Relaxed structures: Fddd TiGe2(010) on P-3m1 BaMg2P2(10-11)

5 cells of TiGe2(010) on 3 of BaMg2P2(10-11), with [301] along [2-1-1-3]; the film is strained by +4.7% and −3.7% in the plane and −0.4% along its normal. The learned potential PET-MAD placed the film on the substrate, for up to three pairs of terminations. DFT then relaxed up to 6 Å on each side of the interface, with the rest of the substrate held and the rest of the film rigid, and the same atoms of each slab alone.

The interface (21 Ba, 60 Ge, 42 Mg, 42 P and 30 Ti atoms), relaxed in r2SCAN+rVV10:
195
Lattice="2.175 8.4632 0 -13.0501 0 0 0 0 48" pbc="T T F"
Mg -8.7 3.185 6.531
Mg -4.349 3.185 6.531
Mg 0.001 3.185 6.531
P -10.873 4.409 6.925
P -6.523 4.409 6.925
P -2.173 4.409 6.925
Ba -8.697 6.896 7.033
Ba -4.348 6.896 7.033
Ba 0.003 6.896 7.033
P -8.7 0.82 7.374
P -4.35 0.82 7.374
P 0 0.82 7.374
Mg -10.874 1.991 8.198
Mg -6.524 1.991 8.198
Mg -2.174 1.991 8.198
Mg -10.875 4.851 9.512
Mg -6.525 4.851 9.512
Mg -2.175 4.851 9.512
P -8.701 6.1 10.266
P -4.351 6.1 10.266
P -0.001 6.1 10.266
Ba -8.7 0.071 10.517
Ba -4.35 0.071 10.517
Ba 0 0.071 10.517
P -10.876 2.526 10.731
P -6.526 2.526 10.731
P -2.176 2.526 10.731
Mg -8.7 3.758 11.475
Mg -4.35 3.758 11.475
Mg 0 3.758 11.475
Mg -8.7 6.539 12.897
Mg -4.35 6.539 12.897
Mg 0 6.539 12.897
P -10.875 7.778 13.684
P -6.525 7.778 13.684
P -2.175 7.778 13.684
Ba -10.875 1.756 13.873
Ba -6.525 1.756 13.873
Ba -2.175 1.756 13.873
P -8.7 4.196 14.062
P -4.35 4.196 14.062
P 0 4.196 14.062
Mg -10.875 5.435 14.849
Mg -6.525 5.435 14.849
Mg -2.175 5.435 14.849
Mg -10.875 8.216 16.271
Mg -6.525 8.216 16.271
Mg -2.175 8.216 16.271
P -10.875 0.991 17.058
P -6.525 0.991 17.058
P -2.175 0.991 17.058
Ba -8.7 3.432 17.247
Ba -4.35 3.432 17.247
Ba 0 3.432 17.247
P -10.875 5.873 17.435
P -6.525 5.873 17.435
P -2.175 5.873 17.435
Mg -8.7 7.112 18.222
Mg -4.35 7.112 18.222
Mg 0 7.112 18.222
Mg -10.875 1.43 19.644
Mg -6.525 1.43 19.644
Mg -2.175 1.43 19.644
P -8.7 2.668 20.431
P -4.35 2.668 20.431
P 0 2.668 20.431
Ba -10.875 5.109 20.62
Ba -6.525 5.109 20.62
Ba -2.175 5.109 20.62
P -8.7 7.55 20.809
P -4.35 7.55 20.809
P 0 7.55 20.809
Mg -8.7 0.326 21.596
Mg -4.35 0.326 21.596
Mg 0 0.326 21.596
Mg -8.7 3.107 23.018
Mg -4.35 3.107 23.018
Mg 0 3.107 23.018
P -10.874 4.34 23.689
P -2.19 4.332 23.847
P -6.497 4.372 23.824
Ba -8.675 6.797 23.953
Ba -0.025 6.785 24.014
Ba -4.342 6.814 24.052
P -0.031 0.738 24.154
P -8.655 0.752 24.174
P -4.386 0.763 24.217
Mg -10.87 1.909 24.717
Mg -2.204 1.955 24.951
Mg -6.543 2.056 25.02
Mg -10.908 4.845 26.179
Mg -2.237 4.795 26.438
Mg -6.497 4.913 26.423
P -8.725 6.115 27.03
P -10.868 2.458 27.145
P 0.061 5.907 27.186
Ba -10.857 8.423 27.402
Ba -8.693 0.102 27.548
P -2.265 2.345 27.546
P -4.28 6.07 27.463
Ba -2.125 8.459 27.479
P -6.653 2.646 27.609
Mg -0.032 3.504 27.953
Mg -8.898 3.809 28.072
Mg -4.423 3.686 28.443
Ge -11.207 2.296 29.596
Ge -7.63 5.903 29.616
Ge -1.947 4.331 29.888
Ge 0.37 7.607 29.903
Ge -6.463 0.708 29.978
Ti -3.797 6.647 30.162
Ti -2.353 1.672 30.264
Ti -7.085 3.292 30.305
Ti 0.899 5.065 30.314
Ti -8.486 8.337 30.588
Ge -9.602 4.193 30.909
Ge -0.008 0.802 31.018
Ge -4.679 2.617 31.019
Ge -6.075 7.614 31.115
Ge -1.405 6.149 31.354
Ge -4.198 0.087 31.468
Ge -8.92 1.706 31.599
Ge -5.441 5.094 31.572
Ge -10.332 6.695 31.569
Ge -0.626 3.241 31.785
Ti -7.885 5.932 32.527
Ti -6.53 0.875 32.638
Ti -11.298 2.481 32.583
Ti -3.057 4.21 32.597
Ti 0.399 7.587 32.653
Ge -2.425 1.652 33.222
Ge -7.191 3.399 33.182
Ge 1.079 5.04 33.218
Ge -3.725 6.764 33.24
Ge -8.52 8.434 33.288
Ge -4.812 2.546 33.934
Ge -9.579 4.21 33.941
Ge -6.119 7.605 33.93
Ge -0.029 0.821 33.955
Ge -1.317 5.896 33.989
Ti -5.449 5.073 34.545
Ti -8.939 1.68 34.571
Ti -0.677 3.362 34.58
Ti -10.247 6.741 34.564
Ti -1.985 8.457 34.568
Ge -6.547 0.831 35.449
Ge -11.332 2.523 35.449
Ge -3.067 4.216 35.449
Ge -7.852 5.908 35.449
Ge 0.413 7.601 35.449
Ge -2.415 1.677 36.068
Ge -7.2 3.37 36.068
Ge 1.065 5.062 36.068
Ge -3.72 6.755 36.068
Ge -8.505 8.448 36.068
Ti -0.024 0.832 36.887
Ti -4.809 2.524 36.887
Ti -9.594 4.217 36.887
Ti -1.329 5.91 36.887
Ti -6.114 7.602 36.887
Ge -8.936 1.674 37.598
Ge -0.671 3.366 37.598
Ge -5.456 5.059 37.598
Ge -10.241 6.752 37.598
Ge -1.976 8.444 37.598
Ge -6.539 0.831 38.204
Ge -11.324 2.523 38.204
Ge -3.059 4.216 38.204
Ge -7.844 5.909 38.204
Ge 0.421 7.601 38.204
Ti -2.419 1.678 38.846
Ti -7.204 3.371 38.846
Ti 1.061 5.064 38.846
Ti -3.724 6.756 38.846
Ti -8.509 8.449 38.846
Ge -0.027 0.829 39.869
Ge -4.812 2.522 39.869
Ge -9.597 4.215 39.869
Ge -1.332 5.907 39.869
Ge -6.117 7.6 39.869
Ge -8.922 1.68 40.35
Ge -0.657 3.373 40.35
Ge -5.442 5.065 40.35
Ge -10.227 6.758 40.35
Ge -1.962 8.451 40.35
Ti -6.532 0.803 40.981
Ti -11.317 2.495 40.981
Ti -3.052 4.188 40.981
Ti -7.837 5.881 40.981
Ti 0.428 7.573 40.981
Ge -2.352 1.655 41.643
Ge -7.137 3.347 41.643
Ge 1.128 5.04 41.643
Ge -3.657 6.732 41.643
Ge -8.442 8.425 41.643

The strained slab of Fddd TiGe2(010) alone (60 Ge and 30 Ti atoms), relaxed in r2SCAN+rVV10:
90
Lattice="2.175 8.4632 0 -13.0501 0 0 0 0 25.6" pbc="T T F"
Ge -6.383 0.747 6.811
Ge -11.169 2.439 6.811
Ge -2.904 4.132 6.811
Ge -7.689 5.825 6.812
Ge 0.576 7.517 6.811
Ti -2.374 1.584 7.502
Ti -7.159 3.277 7.502
Ti 1.106 4.969 7.502
Ti -3.679 6.662 7.503
Ti -8.464 8.355 7.502
Ge 0.033 0.837 8.104
Ge -4.752 2.529 8.103
Ge -9.537 4.222 8.104
Ge -1.272 5.915 8.104
Ge -6.057 7.607 8.104
Ge -8.953 1.669 8.608
Ge -0.688 3.361 8.608
Ge -5.473 5.054 8.608
Ge -10.258 6.747 8.608
Ge -1.992 8.439 8.608
Ti -6.544 0.82 9.644
Ti -11.329 2.513 9.644
Ti -3.064 4.205 9.644
Ti -7.849 5.898 9.644
Ti 0.416 7.591 9.644
Ge -2.399 1.66 10.291
Ge -7.184 3.352 10.291
Ge 1.081 5.045 10.291
Ge -3.705 6.737 10.291
Ge -8.489 8.43 10.291
Ge -0.01 0.817 10.955
Ge -4.795 2.51 10.956
Ge -9.58 4.203 10.956
Ge -1.315 5.895 10.956
Ge -6.1 7.588 10.956
Ti -8.933 1.667 11.611
Ti -0.668 3.359 11.611
Ti -5.453 5.052 11.611
Ti -10.238 6.745 11.611
Ti -1.973 8.437 11.61
Ge -6.543 0.826 12.488
Ge -11.328 2.519 12.488
Ge -3.063 4.211 12.488
Ge -7.848 5.904 12.488
Ge 0.417 7.596 12.488
Ge -2.411 1.673 13.107
Ge -7.196 3.365 13.107
Ge 1.069 5.058 13.107
Ge -3.716 6.75 13.107
Ge -8.501 8.443 13.107
Ti -0.02 0.827 13.926
Ti -4.805 2.52 13.926
Ti -9.59 4.213 13.926
Ti -1.325 5.905 13.926
Ti -6.11 7.598 13.926
Ge -8.932 1.669 14.637
Ge -0.667 3.362 14.637
Ge -5.452 5.055 14.637
Ge -10.237 6.747 14.637
Ge -1.972 8.44 14.637
Ge -6.535 0.826 15.243
Ge -11.32 2.519 15.243
Ge -3.055 4.212 15.243
Ge -7.84 5.904 15.243
Ge 0.425 7.597 15.243
Ti -2.415 1.674 15.885
Ti -7.2 3.367 15.885
Ti 1.065 5.059 15.885
Ti -3.72 6.752 15.885
Ti -8.505 8.444 15.885
Ge -0.023 0.825 16.908
Ge -4.808 2.518 16.908
Ge -9.593 4.21 16.908
Ge -1.328 5.903 16.908
Ge -6.113 7.595 16.908
Ge -8.918 1.676 17.389
Ge -0.653 3.368 17.389
Ge -5.438 5.061 17.389
Ge -10.223 6.753 17.389
Ge -1.958 8.446 17.389
Ti -6.528 0.798 18.02
Ti -11.313 2.491 18.02
Ti -3.048 4.184 18.02
Ti -7.833 5.876 18.02
Ti 0.432 7.569 18.02
Ge -2.348 1.65 18.682
Ge -7.133 3.343 18.682
Ge 1.132 5.035 18.682
Ge -3.653 6.728 18.682
Ge -8.438 8.421 18.682
